Relaxed structures from a DFT study of the etch step H(g) → H (on its neighbour O), with none of the surface's bonds parted (the first reaction of H• near the Si-O back bond of (*O)2(*S)SiF; S in place of one of the site's O neighbours) on α-cristobalite SiO2(101) with 4.9 single silanols per nm²

They can include metastable forms and reference structures, such as a clean host or a free molecule. Learned potentials proposed many of the starting structures, and made any amorphous part.

A slab (FH16O62SSi32, net moment 1 μB), relaxed in r2SCAN+rVV10 with the first 40 atoms held:
112
Lattice="12.8567 0 0 -2.0524 12.6918 0 0 0 22.5" pbc="T T F"
H 7.08 2.814 6
H 3.353 5.987 6
H -0.375 9.16 6
H 8.755 12.333 6
H 1.73 0.184 6.474
H 10.859 3.357 6.474
H 7.132 6.53 6.474
H 3.405 9.703 6.474
O 5.86 1.102 7.332
O 2.133 4.275 7.332
O 11.262 7.448 7.332
O 7.535 10.621 7.332
Si 6.589 2.542 7.355
Si 2.862 5.715 7.355
Si -0.866 8.888 7.355
Si 8.264 12.061 7.355
Si 2.254 0.295 7.843
O 9.267 0.518 7.774
Si 11.383 3.467 7.843
O 5.539 3.691 7.774
Si 7.656 6.64 7.843
O 1.812 6.864 7.774
Si 3.929 9.813 7.843
O 10.941 10.037 7.774
O 0 2.816 7.898
O 9.129 5.989 7.898
O 5.402 9.162 7.898
O 1.675 12.335 7.898
Si 5.232 0.017 8.345
O 2.383 1.84 8.29
Si 1.505 3.19 8.345
O 11.512 5.013 8.29
Si 10.634 6.363 8.345
O 7.785 8.186 8.29
Si 6.907 9.536 8.345
O 4.058 11.358 8.29
O 7.806 2.577 8.414
O 4.078 5.75 8.414
O 0.351 8.923 8.414
O 9.481 12.096 8.414
Si 9.1 1.714 8.859
O 10.407 2.666 8.865
Si 5.378 4.891 8.853
O 6.678 5.849 8.861
Si 1.649 8.064 8.853
O 2.952 9.02 8.865
Si 10.777 11.238 8.851
O -0.775 12.19 8.863
O 5.239 0.637 9.833
O 1.575 3.89 9.796
O 10.685 7.039 9.806
O 6.906 10.167 9.832
O 5.208 4.294 10.346
O 1.452 7.489 10.35
O 10.554 10.674 10.347
O 8.894 1.142 10.373
O 0.285 2.158 11.201
O 9.164 5.447 11.197
Si 10.011 6.822 11.249
O 1.679 11.672 11.229
Si 4.537 0.385 11.258
Si 0.958 3.626 11.254
O 5.507 8.503 11.31
Si 6.272 9.926 11.294
O 3.553 1.617 11.595
O -0.121 4.772 11.607
O 9.036 8.055 11.593
O 5.243 11.136 11.629
Si 9.543 1.448 11.83
O 11.021 0.815 11.921
Si 5.728 4.491 11.87
Si 1.953 7.677 11.879
Si 11.081 10.861 11.866
O -0.334 10.158 12.033
O 9.689 3.041 12.068
O 7.215 3.895 12.077
O 3.421 7.049 12.081
O 5.811 6.056 12.245
O -1.559 12.42 12.238
Si 12.552 1.128 12.303
Si 8.748 4.338 12.304
O 2.07 9.245 12.267
Si 1.187 10.594 12.342
O 5.682 0.364 12.403
O 2.126 3.695 12.372
O 11.173 6.774 12.373
Si 4.959 7.42 12.396
O 7.441 9.981 12.404
Si 3.39 2.755 12.742
Si -0.37 5.906 12.74
O 4.716 3.671 12.834
O 0.905 6.896 12.837
Si 8.77 9.139 12.768
Si 4.9 12.161 12.824
O 10.024 10.157 12.864
S 8.517 0.666 13.521
O -0.169 1.809 13.777
O 8.975 4.95 13.793
O 1.343 11.299 13.803
O 5.074 8.016 13.896
H 9.883 4.92 14.127
F 4.458 11.323 14.099
H 0.712 1.757 14.174
O 2.992 2.048 14.155
O -0.743 5.191 14.156
O 8.44 8.397 14.174
H -0.352 4.328 14.333
H 8.822 7.528 14.334
H 5.951 8.197 14.251
H 3.4 1.199 14.354
H 1.954 10.871 14.414
H 2.925 9.206 15.117
